Relaxed structures: Fm-3m GeTe(110) on Fd-3m Ge(100)

2 cells of GeTe(110) on 3 of Ge(100), with [1-10] along [011]; the film is strained by +0.9% and −4.8% in the plane and +2.8% along its normal. The learned potential PET-MAD placed the film on the substrate, for up to three pairs of terminations. DFT then relaxed up to 6 Å on each side of the interface, with the rest of the substrate held and the rest of the film rigid, and the same atoms of each slab alone.

The interface (70 Ge, 6 H and 22 Te atoms), relaxed in r2SCAN+rVV10:
98
Lattice="4.0008 0 0 0 12.0024 0 0 0 60.48" pbc="T T F"
H 1.194 2.016 7.139
H 2.812 2.007 7.144
H 1.194 6.016 7.139
H 2.812 6.008 7.144
H 1.194 10.017 7.139
H 2.812 10.009 7.144
Ge 0.005 2.009 8.083
Ge 0.005 6.01 8.083
Ge 0.005 10.011 8.083
Ge 0.003 0.008 9.46
Ge 0.003 4.009 9.46
Ge 0.003 8.01 9.46
Ge 2.004 0.005 10.869
Ge 2.004 4.005 10.869
Ge 2.004 8.006 10.869
Ge 2.001 2.004 12.29
Ge 2.001 6.005 12.29
Ge 2.001 10.006 12.29
Ge 0 2 13.707
Ge 0 6.001 13.707
Ge 0 10.002 13.707
Ge 0 0 15.122
Ge 0 4.001 15.122
Ge 0 8.002 15.122
Ge 2 0 16.536
Ge 2 4.001 16.536
Ge 2 8.002 16.536
Ge 2 2 17.951
Ge 2 6.001 17.951
Ge 2 10.002 17.951
Ge 0 2 19.365
Ge 0 6.001 19.365
Ge 0 10.002 19.365
Ge 0 0 20.78
Ge 0 4.001 20.78
Ge 0 8.002 20.78
Ge 2 0 22.194
Ge 2 4.001 22.194
Ge 2 8.002 22.194
Ge 2 2 23.608
Ge 2 6.001 23.608
Ge 2 10.002 23.608
Ge 0 1.994 25.009
Ge 0 6.039 25.043
Ge 0 9.969 25.048
Ge 4 -0.001 26.423
Ge 3.999 4 26.398
Ge 3.999 8 26.552
Ge 1.998 4.078 27.803
Ge 1.999 11.906 27.844
Ge 1.999 7.999 28.015
Ge 1.998 2.007 29.096
Ge 1.997 5.924 29.387
Ge 1.998 10.052 29.428
Te 3.999 2.123 30.835
Ge 3.997 5.449 30.84
Ge 3.999 10.568 30.894
Te 3.998 8.021 31.839
Te 1.998 5.1 33.702
Ge 1.997 7.88 33.779
Te 1.998 11.044 33.796
Ge 1.997 1.801 33.862
Ge 3.998 5.042 35.665
Te 3.998 2.116 35.77
Ge 3.998 10.9 35.778
Te 3.998 8.11 36.037
Ge 1.997 2.099 38.104
Te 1.997 5.099 38.104
Ge 1.997 8.1 38.104
Te 1.997 11.1 38.104
Te 3.998 2.099 40.264
Ge 3.998 5.099 40.264
Te 3.998 8.1 40.264
Ge 3.998 11.1 40.264
Ge 1.997 2.099 42.424
Te 1.997 5.099 42.424
Ge 1.997 8.1 42.424
Te 1.997 11.1 42.424
Te 3.998 2.099 44.584
Ge 3.998 5.099 44.584
Te 3.998 8.1 44.584
Ge 3.998 11.1 44.584
Ge 1.997 2.099 46.744
Te 1.997 5.099 46.744
Ge 1.997 8.1 46.744
Te 1.997 11.1 46.744
Ge 0.001 5.31 48.746
Ge 0.001 11.311 48.746
Te 0 2.04 48.818
Te 0 8.042 48.818
Te 2.005 5.015 51.127
Te 2.005 11.016 51.127
Ge 2.003 2.164 51.344
Ge 2.003 8.166 51.344
Ge 0.009 5.256 53.019
Ge 0.009 11.257 53.019
Te 0.001 1.998 53.282
Te 0.001 7.999 53.282

The strained slab of Fm-3m GeTe(110) alone (22 Ge and 22 Te atoms), relaxed in r2SCAN+rVV10:
44
Lattice="4.0008 0 0 0 12.0024 0 0 0 35.84" pbc="T T F"
Te 3.995 1.977 7.069
Te 3.995 7.979 7.069
Ge 3.996 5.264 7.33
Ge 3.996 11.265 7.33
Ge 1.995 2.136 9.01
Ge 1.995 8.137 9.01
Te 1.996 4.994 9.222
Te 1.996 10.995 9.222
Te 3.995 2.016 11.486
Te 3.995 8.018 11.486
Ge 3.994 5.301 11.597
Ge 3.994 11.302 11.597
Ge 1.994 2.064 13.594
Te 1.994 5.065 13.594
Ge 1.994 8.066 13.594
Te 1.994 11.066 13.594
Te 3.994 2.064 15.754
Ge 3.994 5.065 15.754
Te 3.994 8.066 15.754
Ge 3.994 11.066 15.754
Ge 1.994 2.064 17.914
Te 1.994 5.065 17.914
Ge 1.994 8.066 17.914
Te 1.994 11.066 17.914
Te 3.994 2.064 20.074
Ge 3.994 5.065 20.074
Te 3.994 8.066 20.074
Ge 3.994 11.066 20.074
Ge 1.994 2.064 22.235
Te 1.994 5.065 22.235
Ge 1.994 8.066 22.235
Te 1.994 11.066 22.235
Ge 3.998 5.276 24.236
Ge 3.998 11.277 24.236
Te 3.997 2.006 24.309
Te 3.997 8.008 24.309
Te 2.001 4.981 26.617
Te 2.001 10.982 26.617
Ge 2 2.131 26.835
Ge 2 8.132 26.835
Ge 0.005 5.222 28.51
Ge 0.005 11.223 28.51
Te 3.998 1.964 28.772
Te 3.998 7.965 28.772
